Relaxed surfaces of MgCaRe2O6 (Pmc21)

Miller indices refer to the conventional cell with roughly a = 7.6 Å, b = 5.2 Å, c = 5.5 Å. A slab's termination, or an adsorbate's site, needn't be the most stable one. Unless it was free, the lattice is the bulk crystal's, which may come from another functional.

A (110) slab (6 Ca, 6 Mg, 36 O and 12 Re atoms), relaxed in r2SCAN with the first 24 atoms held:
60
Lattice="5.4539 0 0 0 9.308 0 0 0 29.0734" pbc="T T F"
O 4.495 0.349 11.871
Re 0.017 4.023 12.339
Re 2.744 8.754 12.373
O 1.768 3.119 12.841
O 1.103 7.825 12.991
Ca 2.434 5.683 13.372
Mg 0.247 0.956 13.477
O 4.495 2.672 13.485
O 3.83 7.485 13.48
O 0.192 5.331 13.878
O 2.338 0.595 13.996
Re 2.744 2.517 14.507
Re 0.017 7.23 14.567
O 5.065 9.152 15.078
O 2.919 4.416 15.196
O 1.103 2.262 15.593
O 1.768 7.075 15.589
Mg 2.974 8.791 15.596
Ca 5.161 4.064 15.701
O 3.83 1.922 16.082
O 4.495 6.628 16.233
Re 0.017 0.993 16.7
Re 2.744 5.724 16.734
O 1.768 0.09 17.202
O 4.154 3.426 7.619
O 1.727 4.745 8.428
Re 2.803 3.05 8.692
O 1.146 2.038 8.829
Mg 0.012 4.033 9.002
Ca 2.491 8.762 9.104
O 4.365 5.688 9.284
O 3.661 1.404 9.366
O 0.287 8.609 9.397
Re 2.852 5 10.046
Re 0.029 1.041 10.185
O 5.115 2.909 10.798
O 2.937 7.511 10.818
Ca 5.234 7.142 11.049
O 1.169 5.179 11.156
O 1.714 0.792 11.26
Mg 3.143 2.286 11.518
O 3.77 4.853 11.754
O 1.043 4.893 17.32
Mg 0.416 7.461 17.555
O 4.441 8.955 17.813
O 3.896 4.568 17.917
Ca 2.507 2.605 18.025
O 0.21 2.236 18.256
O 2.388 6.838 18.276
Re 2.756 8.706 18.889
Re 0.125 4.747 19.028
O 3.014 1.138 19.676
O 0.934 8.342 19.708
O 1.638 4.059 19.789
Ca 5.218 0.985 19.969
Mg 2.739 5.714 20.071
O 3.873 7.709 20.244
Re 0.076 6.697 20.381
O 4.454 5.002 20.645
O 1.427 6.321 21.454

A (101) slab (6 Ca, 6 Mg, 36 O and 12 Re atoms, net moment 2 μB), relaxed in r2SCAN with the first 23 atoms held:
60
Lattice="5.3103 0 0 0 9.3907 0 0 0 28.4495" pbc="T T F"
O 0.298 1.025 11.95
Ca 4.073 3.054 12.138
O 4.652 7.693 12.06
O 5.013 5.12 12.378
O 2.263 6.211 12.417
O 1.853 3.335 12.532
Mg 1.29 8.062 12.577
O 3.047 0.706 12.994
Re 1.335 1.644 13.524
Re 3.975 6.407 13.476
O 5.013 2.609 14.17
O 0.659 9.277 14.28
Ca 1.237 4.637 14.358
O 0.298 6.703 14.598
O 3.047 7.795 14.637
Mg 4.02 0.256 14.797
O 3.458 4.919 14.752
O 2.263 2.29 15.214
Re 3.975 3.228 15.744
Re 1.335 7.991 15.696
O 0.298 4.193 16.39
O 4.652 1.47 16.5
Ca 4.073 6.221 16.578
O 0.434 7.206 7.662
Ca 4.125 9.088 7.733
O 2.427 3.908 7.843
O 4.591 1.949 7.946
O 1.938 9.38 8.111
Mg 0.697 4.808 8.419
Re 3.716 3.274 8.86
O 3.047 7.077 8.944
Re 1.426 7.833 9.04
O 5.119 8.851 9.716
Ca 1.208 1.438 9.798
O 0.671 6.132 9.936
O 0.314 3.516 10.058
O 3.454 1.79 10.34
O 3.114 4.536 10.36
Mg 4.056 6.333 10.565
O 2.195 8.637 10.818
Re 3.987 0.079 11.303
Re 1.342 4.788 11.282
O 2.426 9.253 16.638
Mg 1.155 2.337 16.788
O 1.752 6.545 16.904
O 4.981 8.294 16.894
O 3.069 4.02 17.314
Re 3.823 0.242 17.936
Re 1.626 5.075 18.18
O 5.074 5.639 18.669
O 0.279 0.552 18.98
O 3.57 2.011 18.972
O 3.416 7.805 19.005
O 1.125 3.297 19.098
Mg 4.437 3.783 19.128
Re 1.824 1.456 19.201
Ca 0.479 7.688 19.176
Re 2.924 6.121 19.849
O 3.608 4.693 20.67
O 1.681 6.793 20.896

A (100) slab (4 Ca, 4 Mg, 24 O and 8 Re atoms, net moment 0.9 μB), relaxed in r2SCAN with the first 14 atoms held:
40
Lattice="5.3103 0 0 0 5.4539 0 0 0 28.8951" pbc="T T F"
O 5.013 1.103 12.874
O 0.298 3.83 12.874
Re 1.335 0.017 13.285
Re 3.975 2.744 13.285
O 2.263 1.768 13.74
O 3.047 4.495 13.74
Mg 4.02 0.247 15.155
O 4.652 2.338 15.155
Mg 1.29 2.974 15.155
O 0.659 5.065 15.155
O 2.263 1.768 16.569
O 3.047 4.495 16.569
Re 1.335 0.017 17.024
Re 3.975 2.744 17.024
O 4.596 2.332 7.515
O 0.722 5.059 7.514
Mg 4.268 0.391 7.831
Mg 1.05 3.119 7.831
O 2.256 1.769 8.812
O 3.062 4.496 8.813
Re 1.364 0.02 9.338
Re 3.954 2.746 9.338
O 4.981 1.056 9.775
O 0.336 3.783 9.775
O 1.858 0.195 11.331
O 3.46 2.919 11.333
Ca 1.239 2.422 11.365
Ca 4.076 5.148 11.364
O 5.014 1.117 17.507
O 0.296 3.833 17.496
O 1.919 0.255 18.878
O 3.455 2.954 18.991
Ca 1.236 2.44 19.061
Ca 4.079 5.208 19.082
O 0.088 3.905 20.733
O 5.219 1.183 20.791
Re 3.919 2.614 20.872
Re 1.356 5.339 21.079
O 2.573 1.337 21.228
O 2.73 4.065 21.221

A (021) slab (10 Ca, 10 Mg, 60 O and 20 Re atoms, net moment 1.1 μB), relaxed in r2SCAN with the first 40 atoms held:
100
Lattice="7.6446 0 0 0 12.1318 0 0 0 26.762" pbc="T T F"
Re 1.87 2.893 11.549
Re 5.775 2.893 11.549
Ca 3.822 9.274 11.487
Mg 0 8.765 11.676
O 3.822 2.963 12.09
O 3.822 6.117 12.339
O 2.28 11.143 12.285
O 5.364 11.143 12.285
Ca 3.822 0.677 12.518
O 1.414 4.52 12.66
O 6.23 4.52 12.66
Re 1.87 6.5 12.728
Re 5.775 6.5 12.728
Mg 0 0.215 12.802
O 2.28 8.43 12.943
O 5.364 8.43 12.943
O 1.414 1.725 13.149
O 6.23 1.725 13.149
O 0 10.19 13.15
O 0 7.162 13.159
Ca 3.822 4.37 13.875
Re 1.87 10.121 13.936
Re 5.775 10.121 13.936
Mg 0 3.862 14.063
O 3.822 10.191 14.477
O 3.822 1.213 14.727
O 2.28 6.239 14.672
O 5.364 6.239 14.672
Ca 3.822 7.905 14.905
O 1.414 11.748 15.048
O 6.23 11.748 15.048
Re 1.87 1.597 15.115
Re 5.775 1.597 15.115
Mg 0 7.443 15.19
O 2.28 3.527 15.33
O 5.364 3.527 15.33
O 0 2.258 15.546
O 0 5.286 15.537
O 1.414 8.953 15.536
O 6.23 8.953 15.536
O 1.863 8.948 7.629
O 5.793 8.952 7.627
O 1.439 2.349 7.671
O 6.093 2.279 7.772
O 3.787 3.727 7.892
Ca 3.83 9.978 7.903
Re 1.882 4.029 8.142
Re 5.732 4.052 8.154
Mg 7.611 1.002 8.265
O 2.224 6.041 8.288
O 5.394 6.075 8.287
Mg 0.007 10.025 8.251
O 0 4.482 8.428
O 1.364 11.617 8.405
O 6.251 11.588 8.407
O 7.641 7.551 8.725
Ca 3.905 1.453 8.78
Re 1.82 7.719 9.011
Re 5.816 7.726 9.012
O 3.818 8.058 9.444
O 3.823 11.139 9.811
O 2.179 4.121 10.036
O 5.451 4.128 10.042
Ca 3.814 5.706 10.121
O 1.417 9.378 10.243
O 6.209 9.371 10.261
Re 1.848 11.44 10.314
Re 5.799 11.424 10.323
Mg 7.64 5.116 10.443
O 2.347 1.24 10.518
O 5.314 1.22 10.551
O 1.478 6.694 10.777
O 6.171 6.691 10.779
O -0.001 2.952 10.939
O 0 11.896 10.858
Mg 0 11.056 16.25
Ca 3.848 11.614 16.16
Re 1.917 5.203 16.346
Re 5.713 5.215 16.343
O 2.152 1.129 17.142
O 5.53 1.173 17.145
O 3.817 5.177 17.055
O 3.804 8.838 17.133
Ca 3.826 2.824 17.371
Mg 7.58 2.72 17.475
Re 1.858 9.343 17.51
Re 5.793 9.317 17.486
O 1.613 6.777 17.634
O 6.021 6.818 17.613
O 0.018 9.106 17.687
O 1.336 4.097 17.906
O 6.252 4.133 17.937
Mg 7.634 5.679 18.239
Re 1.975 11.459 18.306
O 7.636 11.874 18.281
Ca 3.812 6.953 18.421
Re 5.711 11.405 18.362
O 3.854 11.825 18.634
O 2.114 9.779 19.391
O 5.635 9.823 19.443
